Relaxed structures from a DFT study of Cr on Mo's site beside an adatom of H in free-standing monolayer 2H-MoS2

They can include metastable forms and reference structures, such as a clean host or a free molecule. Learned potentials proposed many of the starting structures, and made any amorphous part.

A slab (CrHMo35S72, charge -1, net moment 4 μB), relaxed in HSE06:
109
Lattice="18.902 0 0 -9.451 16.3696 0 0 0 19" pbc="T T F"
S -0.005 1.957 7.312
S -7.767 15.393 7.297
S 3.179 1.829 7.357
S 6.323 1.818 7.39
S 9.463 1.816 7.417
S 12.602 1.806 7.442
S 11.029 4.543 7.423
S 14.171 4.537 7.425
S -1.592 4.602 7.388
S 1.591 4.61 7.363
S 4.737 4.567 7.387
S 7.885 4.551 7.407
S -3.157 7.288 7.411
S 0 7.303 7.397
S 3.155 7.301 7.399
S 6.304 7.285 7.414
S 9.45 7.278 7.422
S 12.6 7.273 7.42
S -4.721 9.998 7.412
S -1.572 10.008 7.409
S 1.577 10.015 7.416
S 4.72 10.011 7.428
S 7.863 10.006 7.443
S 11.02 10.001 7.429
S -6.287 12.702 7.402
S -3.134 12.719 7.403
S 0.009 12.729 7.418
S 3.154 12.732 7.449
S -4.668 15.438 7.369
S -1.553 15.451 7.404
S 1.578 15.453 7.435
S 15.751 1.784 7.467
S 6.297 12.734 7.475
S 9.414 12.726 7.461
S 4.712 15.443 7.472
S 7.956 15.515 7.717
Cr 0.348 0.172 8.73
Mo 4.736 2.736 8.919
Mo -1.583 2.804 8.932
Mo 1.602 2.787 8.885
Mo 0.005 5.484 8.934
Mo 3.156 5.481 8.934
Mo 6.303 5.459 8.949
Mo -4.708 13.634 8.94
Mo 11.039 13.588 8.945
Mo -6.234 16.364 8.889
Mo -3.13 16.362 8.938
Mo 7.88 2.729 8.951
Mo 11.024 2.727 8.975
Mo 14.169 2.729 8.988
Mo -3.154 5.475 8.959
Mo 9.451 5.456 8.964
Mo 12.602 5.457 8.969
Mo -4.724 8.187 8.964
Mo -1.575 8.193 8.956
Mo 1.575 8.194 8.954
Mo 4.72 8.185 8.963
Mo 7.873 8.179 8.973
Mo 11.028 8.179 8.97
Mo -6.285 10.903 8.964
Mo -3.145 10.908 8.958
Mo -0.002 10.912 8.965
Mo 3.14 10.904 8.981
Mo 6.275 10.895 8.999
Mo 9.449 10.898 8.99
Mo -1.569 13.636 8.958
Mo 1.565 13.634 8.984
Mo 4.704 13.626 9.024
Mo -0.003 16.366 8.967
Mo 3.124 16.362 9.003
Mo 7.844 13.549 9.081
Mo 6.199 16.341 9.075
S 0 1.831 10.39
S 3.15 1.815 10.436
S -7.876 15.482 10.408
S 6.293 1.819 10.481
S 9.439 1.82 10.512
S 12.588 1.828 10.536
S 15.777 1.865 10.528
S 4.721 4.543 10.48
S 7.87 4.544 10.501
S -1.562 4.586 10.495
S 1.585 4.558 10.473
S 11.023 4.551 10.516
S 14.178 4.56 10.519
S -3.147 7.285 10.51
S 0.003 7.281 10.498
S 3.145 7.273 10.502
S 6.294 7.264 10.509
S 9.452 7.269 10.516
S 12.605 7.275 10.515
S -4.716 10.003 10.513
S -1.576 10.002 10.51
S 1.562 9.994 10.517
S 4.702 9.977 10.532
S 7.871 9.982 10.533
S 11.042 9.992 10.52
S -6.281 12.732 10.498
S -3.149 12.731 10.5
S -0.015 12.724 10.519
S 3.117 12.708 10.545
S 9.503 12.7 10.546
S -4.716 15.462 10.477
S -1.583 15.456 10.505
S 1.54 15.453 10.534
S 6.249 12.663 10.591
S 4.636 15.436 10.597
S 7.79 15.394 10.699
H 7.006 14.943 11.703

A slab (CrHMo35S72, charge -2, net moment 3 μB), relaxed in r2SCAN+rVV10:
109
Lattice="19.0338 0 0 -9.5169 16.4837 0 0 0 19" pbc="T T F"
S -0.003 1.92 7.327
S -7.856 15.52 7.327
S 3.18 1.835 7.364
S 6.357 1.825 7.385
S 9.526 1.826 7.409
S 12.69 1.819 7.435
S -1.601 4.598 7.399
S 1.588 4.629 7.366
S 4.76 4.591 7.385
S 7.935 4.58 7.402
S 11.107 4.575 7.418
S 14.275 4.571 7.425
S -3.175 7.332 7.409
S -0.004 7.344 7.398
S 3.173 7.347 7.396
S 6.346 7.334 7.409
S 9.516 7.33 7.418
S 12.689 7.325 7.418
S -4.754 10.067 7.409
S -1.583 10.074 7.404
S 1.588 10.082 7.408
S 4.755 10.082 7.42
S 7.921 10.079 7.435
S 11.097 10.075 7.425
S -6.335 12.797 7.399
S -3.158 12.807 7.398
S 0.009 12.816 7.408
S 3.18 12.824 7.436
S -4.714 15.543 7.366
S -1.568 15.556 7.396
S 1.593 15.559 7.42
S 15.847 1.801 7.453
S 6.347 12.831 7.459
S 9.484 12.821 7.453
S 4.769 15.563 7.459
S 8.031 15.625 7.671
Cr 0.3 0.173 8.776
Mo 4.76 2.747 8.925
Mo 1.598 2.802 8.902
Mo 0.002 5.513 8.945
Mo 3.169 5.512 8.94
Mo -4.742 13.727 8.945
Mo -6.291 16.465 8.902
Mo -3.158 16.471 8.94
Mo 7.93 2.743 8.951
Mo 11.099 2.744 8.974
Mo 14.268 2.748 8.992
Mo 17.414 2.781 8.955
Mo -3.168 5.509 8.968
Mo 6.342 5.494 8.951
Mo 9.516 5.493 8.965
Mo 12.689 5.496 8.973
Mo -4.754 8.243 8.969
Mo -1.586 8.249 8.961
Mo 4.752 8.243 8.964
Mo 7.927 8.238 8.974
Mo 11.105 8.239 8.973
Mo 1.584 8.25 8.957
Mo -6.329 10.984 8.968
Mo -3.165 10.984 8.961
Mo 0 10.988 8.964
Mo 3.163 10.984 8.978
Mo 6.322 10.98 8.995
Mo 9.514 10.98 8.992
Mo -1.579 13.729 8.957
Mo 1.578 13.73 8.978
Mo 4.747 13.729 9.014
Mo 11.115 13.689 8.955
Mo -0.001 16.476 8.964
Mo 3.154 16.467 8.995
Mo 15.785 0.011 9.066
Mo 7.903 13.663 9.066
S 0.014 1.816 10.429
S -7.937 15.587 10.429
S 3.163 1.825 10.452
S 6.333 1.826 10.491
S 9.504 1.828 10.517
S 12.673 1.832 10.54
S -1.574 4.594 10.514
S 1.588 4.586 10.493
S 4.749 4.57 10.491
S 7.921 4.572 10.509
S 11.098 4.579 10.524
S 14.277 4.593 10.53
S -3.166 7.334 10.524
S 0.002 7.33 10.51
S 3.165 7.323 10.511
S 6.336 7.315 10.517
S 9.515 7.32 10.524
S 12.693 7.327 10.526
S -4.748 10.074 10.524
S -1.585 10.073 10.52
S 1.576 10.067 10.524
S 4.738 10.053 10.536
S 7.924 10.058 10.54
S 11.117 10.066 10.53
S -6.325 12.822 10.514
S -3.167 12.818 10.51
S -0.01 12.814 10.524
S 3.147 12.805 10.544
S -4.751 15.565 10.493
S -1.592 15.561 10.511
S 1.559 15.558 10.536
S 15.865 1.873 10.553
S 6.303 12.769 10.587
S 9.556 12.801 10.554
S 4.693 15.556 10.588
S 7.866 15.529 10.704
H 7.042 15.054 11.673

A slab (CrHMo35S72, charge -2, net moment 3 μB), relaxed in r2SCAN+rVV10:
109
Lattice="19.0338 0 0 -9.5169 16.4837 0 0 0 19" pbc="T T F"
S 0.004 1.925 7.732
S 7.853 15.518 7.732
S 6.338 1.817 7.846
S 9.504 1.827 7.813
S 12.674 1.827 7.787
S 15.851 1.837 7.768
S -1.59 4.631 7.769
S 1.603 4.596 7.807
S 4.757 4.568 7.834
S 7.924 4.575 7.823
S 11.096 4.583 7.805
S 14.271 4.593 7.787
S -3.173 7.349 7.799
S 0.004 7.344 7.801
S 3.175 7.331 7.815
S 6.345 7.326 7.824
S 9.516 7.333 7.823
S 12.686 7.338 7.813
S -4.755 10.086 7.827
S -1.588 10.084 7.813
S 1.583 10.075 7.808
S 4.756 10.068 7.814
S 7.939 10.079 7.834
S 11.112 10.085 7.846
S -0.01 12.817 7.813
S 3.159 12.807 7.801
S 6.338 12.797 7.807
S 4.712 15.544 7.769
S -1.596 15.558 7.827
S 1.566 15.557 7.799
S 3.186 1.789 7.875
S -6.349 12.839 7.882
S -3.185 12.827 7.85
S 9.561 12.829 7.875
S -4.776 15.562 7.882
S -8.031 15.626 8.112
Cr 18.721 0.181 9.173
Mo 14.27 2.75 9.327
Mo -1.602 2.805 9.306
Mo -3.171 5.514 9.342
Mo 3.156 16.472 9.342
Mo 6.287 16.468 9.306
Mo 4.764 2.748 9.406
Mo 7.933 2.745 9.381
Mo 11.101 2.745 9.354
Mo 1.62 2.782 9.367
Mo -0.002 5.513 9.35
Mo 3.168 5.51 9.376
Mo 6.344 5.496 9.38
Mo 9.516 5.494 9.37
Mo 12.69 5.497 9.354
Mo -4.752 8.244 9.368
Mo 1.586 8.249 9.365
Mo 4.754 8.244 9.375
Mo 7.928 8.241 9.38
Mo 11.106 8.24 9.381
Mo -1.584 8.251 9.361
Mo -6.32 10.98 9.408
Mo -3.162 10.983 9.386
Mo 0.001 10.988 9.369
Mo 3.166 10.985 9.365
Mo 6.329 10.984 9.376
Mo 9.519 10.983 9.406
Mo -4.746 13.729 9.436
Mo -1.576 13.73 9.386
Mo 1.58 13.729 9.36
Mo 4.741 13.729 9.35
Mo 7.918 13.689 9.367
Mo -3.152 16.466 9.407
Mo 0.001 16.477 9.368
Mo 3.251 0.008 9.502
Mo 11.134 13.664 9.502
S -0.018 1.832 10.842
S 7.922 15.583 10.842
S 6.362 1.833 10.95
S 9.53 1.829 10.921
S 12.698 1.828 10.893
S 15.865 1.829 10.856
S -1.592 4.59 10.896
S 1.574 4.599 10.922
S 4.756 4.596 10.94
S 7.935 4.58 10.93
S 11.111 4.574 10.912
S 14.283 4.572 10.893
S -3.165 7.323 10.914
S -0.002 7.331 10.914
S 3.165 7.336 10.93
S 6.34 7.328 10.932
S 9.518 7.321 10.93
S 12.698 7.315 10.921
S -4.735 10.05 10.945
S -1.573 10.065 10.93
S 1.585 10.073 10.924
S 4.746 10.074 10.93
S 7.915 10.066 10.94
S 11.11 10.056 10.95
S 0.013 12.813 10.93
S 3.167 12.819 10.914
S 6.321 12.821 10.922
S -1.554 15.558 10.945
S 1.592 15.562 10.914
S 4.746 15.567 10.896
S 3.168 1.876 10.973
S -6.29 12.754 11.014
S -3.14 12.802 10.957
S 9.476 12.801 10.973
S -4.673 15.554 11.014
H -8.853 16.101 11.153
S -7.676 15.421 11.268

A slab (CrHMo35S72, charge -2, net moment 1 μB), relaxed in r2SCAN+rVV10:
109
Lattice="19.0338 0 0 -9.5169 16.4837 0 0 0 19" pbc="T T F"
S -7.842 15.527 7.326
S -0.015 1.822 7.396
S 3.176 1.836 7.38
S 6.353 1.831 7.394
S 9.519 1.833 7.416
S 12.678 1.829 7.443
S -1.601 4.568 7.42
S 1.574 4.584 7.396
S 4.756 4.587 7.4
S 7.931 4.588 7.412
S 11.098 4.584 7.426
S 14.266 4.578 7.438
S -3.176 7.321 7.423
S -0.005 7.32 7.416
S 3.17 7.33 7.412
S 6.343 7.339 7.42
S 9.512 7.338 7.427
S 12.684 7.333 7.428
S -4.756 10.064 7.42
S -1.581 10.065 7.416
S 1.59 10.073 7.42
S 4.762 10.085 7.432
S 7.93 10.094 7.443
S 11.092 10.087 7.433
S -6.333 12.803 7.413
S -3.155 12.803 7.403
S 0.011 12.811 7.416
S 3.183 12.828 7.442
S -4.704 15.544 7.371
S -1.565 15.559 7.402
S 1.588 15.564 7.426
S 15.823 1.818 7.464
S 6.356 12.856 7.476
S 9.482 12.851 7.463
S 4.761 15.577 7.465
S 7.994 15.657 7.642
Cr 0.283 0.032 8.817
Mo 1.579 2.75 8.934
Mo 4.759 2.745 8.938
Mo -6.284 16.463 8.912
Mo -3.155 16.475 8.945
Mo 7.925 2.749 8.959
Mo 17.39 2.75 8.983
Mo 11.089 2.753 8.982
Mo 14.25 2.757 9.004
Mo -3.169 5.497 8.982
Mo -0.005 5.486 8.965
Mo 3.163 5.491 8.956
Mo 6.338 5.497 8.962
Mo 9.51 5.5 8.974
Mo 12.678 5.504 8.983
Mo -4.757 8.241 8.978
Mo -1.587 8.237 8.972
Mo 1.584 8.237 8.968
Mo 4.751 8.242 8.973
Mo 7.926 8.25 8.983
Mo 11.099 8.251 8.982
Mo -6.335 10.985 8.976
Mo -3.165 10.982 8.968
Mo 0.002 10.982 8.971
Mo 3.167 10.987 8.984
Mo 6.339 10.991 9
Mo 9.517 11.003 8.999
Mo -7.907 13.74 8.962
Mo -4.734 13.729 8.95
Mo -1.579 13.729 8.961
Mo 1.579 13.733 8.982
Mo 4.744 13.744 9.018
Mo -0.004 16.482 8.969
Mo 3.149 16.476 9.001
Mo 15.77 0.039 9.077
Mo 7.915 13.742 9.065
S -0.01 1.747 10.448
S -7.903 15.602 10.446
S 3.17 1.816 10.473
S 6.334 1.827 10.499
S 9.497 1.832 10.522
S 12.656 1.839 10.549
S -1.581 4.575 10.534
S 1.58 4.554 10.508
S 4.749 4.566 10.503
S 7.919 4.578 10.517
S 11.089 4.587 10.533
S 14.264 4.6 10.541
S -3.17 7.327 10.533
S 0 7.315 10.52
S 3.165 7.313 10.519
S 6.334 7.322 10.524
S 9.511 7.329 10.531
S 12.686 7.336 10.534
S -4.749 10.073 10.529
S -1.583 10.068 10.525
S 1.579 10.062 10.528
S 4.746 10.061 10.537
S 7.932 10.074 10.546
S 11.11 10.081 10.538
S -6.321 12.829 10.514
S -3.164 12.817 10.515
S -0.008 12.811 10.526
S 3.15 12.81 10.548
S -4.734 15.562 10.499
S -1.588 15.563 10.514
S 1.553 15.562 10.54
S 15.83 1.885 10.578
S 6.318 12.798 10.574
S 9.552 12.838 10.554
S 4.68 15.565 10.594
S 7.833 15.564 10.743
H 6.999 15.028 11.674

A slab (CrHMo35S72, charge -2, net moment 5 μB), relaxed in r2SCAN+rVV10:
109
Lattice="19.0338 0 0 -9.5169 16.4837 0 0 0 19" pbc="T T F"
S 3.194 1.841 7.344
S -0.005 1.937 7.313
S -1.599 4.675 7.339
S -7.814 15.49 7.277
S 6.367 1.827 7.379
S 9.534 1.822 7.409
S 12.705 1.807 7.439
S 1.595 4.64 7.351
S 4.767 4.594 7.378
S 7.942 4.577 7.399
S 11.114 4.566 7.417
S 14.283 4.555 7.419
S -3.182 7.347 7.4
S 3.174 7.35 7.389
S 6.348 7.332 7.406
S 9.519 7.324 7.414
S 12.69 7.318 7.412
S 0 7.366 7.384
S -4.758 10.07 7.402
S -1.587 10.082 7.398
S 1.582 10.085 7.405
S 4.749 10.076 7.421
S 7.917 10.076 7.437
S 11.094 10.07 7.421
S -6.333 12.789 7.393
S -3.158 12.806 7.392
S 0.003 12.815 7.409
S 3.164 12.809 7.444
S -4.701 15.543 7.356
S -1.567 15.555 7.394
S 1.582 15.552 7.429
S 15.893 1.751 7.489
S 6.331 12.82 7.474
S 9.472 12.822 7.455
S 4.718 15.52 7.451
S 8.022 15.634 7.753
Cr 0.383 0.152 8.73
Mo 4.766 2.748 8.915
Mo 7.937 2.742 8.949
Mo 1.609 2.805 8.879
Mo -1.571 2.913 8.921
Mo 0 5.535 8.928
Mo 3.171 5.516 8.93
Mo 6.347 5.491 8.947
Mo -4.741 13.727 8.937
Mo 11.118 13.688 8.943
Mo -6.282 16.47 8.882
Mo -3.154 16.472 8.935
Mo 11.109 2.735 8.975
Mo 14.284 2.736 8.989
Mo -3.167 5.522 8.955
Mo 9.521 5.488 8.963
Mo 12.699 5.487 8.968
Mo -4.758 8.248 8.963
Mo 4.751 8.237 8.962
Mo 7.929 8.232 8.973
Mo 11.106 8.232 8.969
Mo -1.588 8.258 8.953
Mo 1.584 8.255 8.951
Mo -6.332 10.98 8.963
Mo -3.17 10.986 8.957
Mo -0.008 10.988 8.964
Mo 3.153 10.972 8.983
Mo 6.313 10.967 9.001
Mo 9.514 10.976 8.99
Mo -1.585 13.728 8.957
Mo 1.566 13.72 8.986
Mo 4.718 13.705 9.033
Mo -0.009 16.474 8.967
Mo 3.14 16.458 9.008
Mo 7.889 13.64 9.089
Mo 6.193 16.378 9.087
S -0.011 1.8 10.365
S 3.164 1.827 10.438
S -7.923 15.583 10.416
S 6.335 1.828 10.485
S 9.508 1.827 10.519
S 12.69 1.832 10.543
S 15.922 1.842 10.513
S 1.587 4.586 10.474
S 4.749 4.569 10.482
S 7.926 4.57 10.506
S 11.107 4.574 10.52
S 14.292 4.582 10.522
S -1.566 4.653 10.53
S -3.17 7.343 10.514
S 0.002 7.341 10.501
S 3.162 7.319 10.506
S 6.338 7.309 10.514
S 9.52 7.314 10.522
S 12.696 7.32 10.521
S 4.73 10.038 10.54
S 7.925 10.049 10.539
S -4.752 10.075 10.521
S -1.592 10.074 10.517
S 1.565 10.061 10.526
S 11.116 10.06 10.526
S -6.326 12.821 10.504
S -3.174 12.818 10.508
S -0.024 12.808 10.529
S -4.752 15.568 10.481
S -1.6 15.561 10.512
S 1.539 15.553 10.544
S 6.284 12.741 10.604
S 3.122 12.782 10.559
S 9.565 12.793 10.556
S 4.63 15.513 10.636
S 7.833 15.49 10.727
H 7.048 15.011 11.723

A slab (CrHMo35S72, net moment 1 μB), relaxed in HSE06:
109
Lattice="18.902 0 0 -9.451 16.3696 0 0 0 19" pbc="T T F"
S 0.001 1.844 7.349
S -7.854 15.449 7.348
S 3.164 1.827 7.351
S 6.315 1.821 7.366
S 9.462 1.821 7.385
S 12.611 1.818 7.41
S 15.747 1.788 7.439
S -1.582 4.543 7.393
S 11.033 4.548 7.395
S 14.178 4.54 7.405
S 1.578 4.571 7.359
S 4.734 4.558 7.367
S 7.885 4.553 7.381
S -3.152 7.274 7.392
S -0.002 7.281 7.38
S 3.155 7.287 7.376
S 6.308 7.284 7.386
S 9.455 7.281 7.395
S 12.602 7.276 7.398
S -4.728 10.003 7.392
S -1.574 10.004 7.385
S 1.58 10.01 7.385
S 4.732 10.012 7.396
S 7.88 10.012 7.41
S 11.021 10.009 7.405
S -6.307 12.728 7.392
S -3.146 12.728 7.379
S 0.007 12.733 7.385
S 3.162 12.739 7.405
S 6.315 12.747 7.44
S 9.421 12.743 7.439
S -4.703 15.451 7.358
S -1.563 15.459 7.376
S 1.586 15.462 7.396
S 4.746 15.465 7.44
S 7.922 15.487 7.557
Cr 0.137 0.08 8.802
Mo 3.175 0.001 8.893
Mo 6.308 0.001 8.915
Mo 9.451 0.001 8.933
Mo -1.576 2.73 8.947
Mo 1.588 2.749 8.893
Mo 4.734 2.733 8.906
Mo 7.88 2.73 8.924
Mo 11.027 2.731 8.945
Mo -3.148 5.459 8.944
Mo 0.006 5.461 8.924
Mo 3.154 5.463 8.916
Mo 6.304 5.459 8.925
Mo 9.454 5.458 8.938
Mo 12.603 5.458 8.947
Mo -4.723 8.187 8.942
Mo -1.573 8.187 8.933
Mo 1.577 8.187 8.928
Mo 4.727 8.185 8.933
Mo 7.878 8.184 8.945
Mo 11.029 8.186 8.947
Mo -6.298 10.914 8.944
Mo -3.148 10.914 8.933
Mo 0.001 10.914 8.932
Mo 3.149 10.912 8.943
Mo -7.875 13.64 8.947
Mo -4.719 13.644 8.924
Mo -1.573 13.642 8.927
Mo 1.574 13.641 8.943
Mo 12.593 0.002 8.962
Mo 15.721 0.002 9.034
Mo 14.176 2.732 8.967
Mo 6.297 10.905 8.962
Mo 9.454 10.912 8.967
Mo 4.719 13.638 8.976
Mo 7.862 13.614 9.034
S 0.022 1.776 10.411
S 3.153 1.82 10.441
S -7.903 15.501 10.41
S 6.298 1.821 10.462
S 9.443 1.82 10.481
S 12.589 1.827 10.506
S 15.759 1.852 10.528
S 1.584 4.544 10.463
S 4.725 4.544 10.462
S 7.872 4.545 10.476
S -1.56 4.555 10.485
S 11.023 4.55 10.491
S 14.178 4.561 10.501
S -3.143 7.28 10.488
S 0.005 7.275 10.476
S 3.149 7.27 10.473
S 6.297 7.268 10.482
S 9.452 7.271 10.491
S 12.606 7.278 10.493
S -4.718 10.008 10.488
S -1.573 10.005 10.48
S 1.57 9.999 10.482
S 4.714 9.987 10.493
S 7.876 9.989 10.506
S 11.039 9.999 10.5
S -6.287 12.742 10.484
S -3.148 12.737 10.475
S -0.007 12.731 10.482
S 3.131 12.721 10.502
S 6.268 12.688 10.534
S 9.483 12.722 10.527
S -4.724 15.469 10.462
S -1.58 15.462 10.473
S 1.555 15.458 10.493
S 4.671 15.454 10.534
S 7.773 15.401 10.723
H 6.919 14.908 11.652

A slab (CrHMo35S72, net moment 1 μB), relaxed in HSE06:
109
Lattice="18.902 0 0 -9.451 16.3696 0 0 0 19" pbc="T T F"
S -0.015 1.746 7.433
S 3.146 1.81 7.378
S 6.298 1.817 7.367
S 9.442 1.821 7.367
S 12.58 1.823 7.374
S 15.713 1.855 7.371
S -1.582 4.542 7.368
S 1.565 4.534 7.367
S 4.719 4.542 7.369
S 7.868 4.549 7.367
S 11.016 4.553 7.367
S 14.163 4.564 7.372
S -3.15 7.276 7.365
S 0 7.268 7.369
S 3.148 7.27 7.367
S 6.297 7.276 7.366
S 9.445 7.28 7.367
S 12.597 7.282 7.366
S -4.718 10 7.365
S -1.569 9.999 7.365
S 1.58 10.002 7.365
S 4.727 10.005 7.368
S 7.877 10.009 7.373
S 11.029 10.005 7.367
S -6.281 12.723 7.371
S -3.137 12.725 7.365
S 0.007 12.729 7.365
S 3.157 12.738 7.373
S 6.304 12.739 7.367
S 9.46 12.735 7.374
S -4.699 15.45 7.367
S -7.832 15.453 7.39
S -1.568 15.456 7.365
S 1.568 15.461 7.365
S 4.71 15.475 7.361
S 7.951 15.532 7.498
Mo 9.448 0 8.915
Mo 15.658 0.073 8.932
Mo 1.574 2.731 8.922
Mo 4.726 2.724 8.918
Mo 7.869 2.73 8.915
Mo 11.009 2.735 8.917
Mo 17.263 2.742 8.928
Mo 14.146 2.751 8.924
Mo -0.004 5.449 8.917
Mo -3.153 5.466 8.918
Mo 3.143 5.451 8.915
Mo 6.294 5.458 8.914
Mo 9.442 5.461 8.914
Mo 12.588 5.469 8.916
Mo -4.724 8.186 8.914
Mo -1.574 8.183 8.914
Mo 1.576 8.183 8.913
Mo 4.724 8.183 8.914
Mo 7.871 8.186 8.915
Mo 11.023 8.189 8.915
Mo -6.291 10.905 8.916
Mo -3.142 10.909 8.914
Mo 0.006 10.91 8.913
Mo 3.153 10.912 8.914
Mo 6.297 10.918 8.92
Mo 9.461 10.913 8.921
Mo -7.846 13.629 8.925
Mo -4.703 13.632 8.918
Mo -1.566 13.637 8.914
Mo 1.574 13.644 8.915
Mo 7.876 13.596 8.927
Mo 4.733 13.654 8.92
Cr -9.268 16.335 8.936
Mo -6.26 16.351 8.927
Mo -3.136 16.366 8.917
Mo 3.131 16.366 8.921
S 7.945 15.538 10.29
S -0.002 1.764 10.422
S 3.152 1.817 10.467
S 6.302 1.818 10.465
S 9.44 1.821 10.464
S 12.572 1.825 10.467
S 15.706 1.869 10.486
S 1.568 4.542 10.468
S 4.721 4.546 10.462
S 7.868 4.55 10.462
S -1.582 4.554 10.475
S 11.014 4.555 10.463
S 14.16 4.572 10.466
S -3.15 7.28 10.465
S 0.001 7.273 10.46
S 3.148 7.272 10.461
S 6.296 7.275 10.462
S 9.446 7.278 10.462
S 12.597 7.283 10.463
S -4.716 9.999 10.463
S -1.568 10 10.461
S 1.578 10.001 10.462
S 4.722 10 10.463
S 7.876 10.002 10.463
S 11.033 10 10.466
S -6.274 12.716 10.468
S -3.133 12.723 10.465
S 0.006 12.727 10.462
S 3.152 12.734 10.459
S 6.293 12.73 10.475
S 9.466 12.723 10.473
S -7.813 15.439 10.475
S -4.689 15.447 10.473
S -1.567 15.455 10.465
S 1.562 15.458 10.467
S 4.694 15.467 10.485
H 7.92 15.49 11.639

A slab (CrHMo35S72, charge -1, net moment 2 μB), relaxed in HSE06:
109
Lattice="18.902 0 0 -9.451 16.3696 0 0 0 19" pbc="T T F"
S -7.769 15.406 7.329
S -0.014 1.821 7.397
S 3.157 1.823 7.384
S 6.315 1.819 7.395
S 9.457 1.822 7.417
S 12.592 1.818 7.445
S -1.59 4.541 7.425
S 1.569 4.558 7.398
S 4.728 4.557 7.401
S 7.879 4.557 7.413
S 11.025 4.554 7.429
S 14.169 4.55 7.44
S -3.151 7.273 7.425
S -0.001 7.274 7.418
S 3.152 7.283 7.413
S 6.305 7.289 7.42
S 9.45 7.289 7.428
S 12.599 7.283 7.43
S -4.719 9.997 7.422
S -1.566 9.997 7.418
S 1.583 10.005 7.42
S 4.734 10.018 7.432
S 7.878 10.024 7.443
S 11.021 10.016 7.435
S -6.284 12.712 7.416
S -3.128 12.715 7.406
S 0.015 12.725 7.417
S 3.164 12.739 7.441
S -4.663 15.435 7.374
S -1.55 15.451 7.403
S 1.581 15.457 7.427
S 15.715 1.808 7.472
S 6.318 12.765 7.474
S 9.421 12.759 7.464
S 4.729 15.472 7.467
S 7.935 15.543 7.634
Cr 0.284 0.034 8.815
Mo 1.576 2.739 8.931
Mo 4.733 2.728 8.934
Mo -4.695 13.633 8.948
Mo -6.229 16.346 8.909
Mo -3.125 16.363 8.941
Mo 7.875 2.731 8.954
Mo 11.014 2.735 8.978
Mo 14.151 2.742 9.001
Mo 17.273 2.736 8.981
Mo -3.149 5.465 8.979
Mo 0 5.453 8.961
Mo 3.148 5.457 8.951
Mo 6.299 5.462 8.957
Mo 9.447 5.465 8.97
Mo 12.594 5.468 8.979
Mo -4.721 8.187 8.975
Mo -1.572 8.183 8.968
Mo 1.577 8.184 8.963
Mo 4.725 8.187 8.968
Mo 7.875 8.193 8.977
Mo 11.025 8.194 8.978
Mo -6.287 10.908 8.973
Mo -3.139 10.907 8.964
Mo 0.006 10.908 8.966
Mo 3.15 10.912 8.978
Mo 6.298 10.917 8.995
Mo 9.456 10.925 8.994
Mo -7.849 13.633 8.962
Mo -1.563 13.634 8.957
Mo 1.573 13.638 8.977
Mo 4.716 13.646 9.011
Mo 0 16.367 8.964
Mo 3.125 16.365 8.996
Mo 15.663 0.036 9.074
Mo 7.866 13.638 9.057
S -0.001 1.751 10.445
S -7.827 15.484 10.442
S 3.153 1.804 10.461
S 6.296 1.816 10.489
S 9.434 1.82 10.512
S 12.569 1.827 10.539
S -1.569 4.549 10.523
S 1.576 4.529 10.498
S 4.721 4.538 10.492
S 7.867 4.547 10.506
S 11.015 4.557 10.522
S 14.166 4.572 10.532
S -3.144 7.281 10.523
S 0.005 7.269 10.51
S 3.148 7.266 10.507
S 6.296 7.272 10.514
S 9.448 7.279 10.521
S 12.601 7.286 10.524
S -4.712 10.005 10.52
S -1.568 10 10.515
S 1.573 9.995 10.517
S 4.717 9.994 10.526
S 7.879 10.003 10.535
S 11.038 10.009 10.529
S -6.271 12.736 10.507
S -3.136 12.729 10.506
S -0.003 12.725 10.516
S 3.133 12.721 10.536
S 9.489 12.745 10.546
S -4.692 15.455 10.49
S -1.572 15.455 10.504
S 1.547 15.454 10.529
S 15.723 1.876 10.566
S 6.278 12.708 10.563
S 4.647 15.456 10.581
S 7.776 15.453 10.721
H 6.962 14.935 11.671
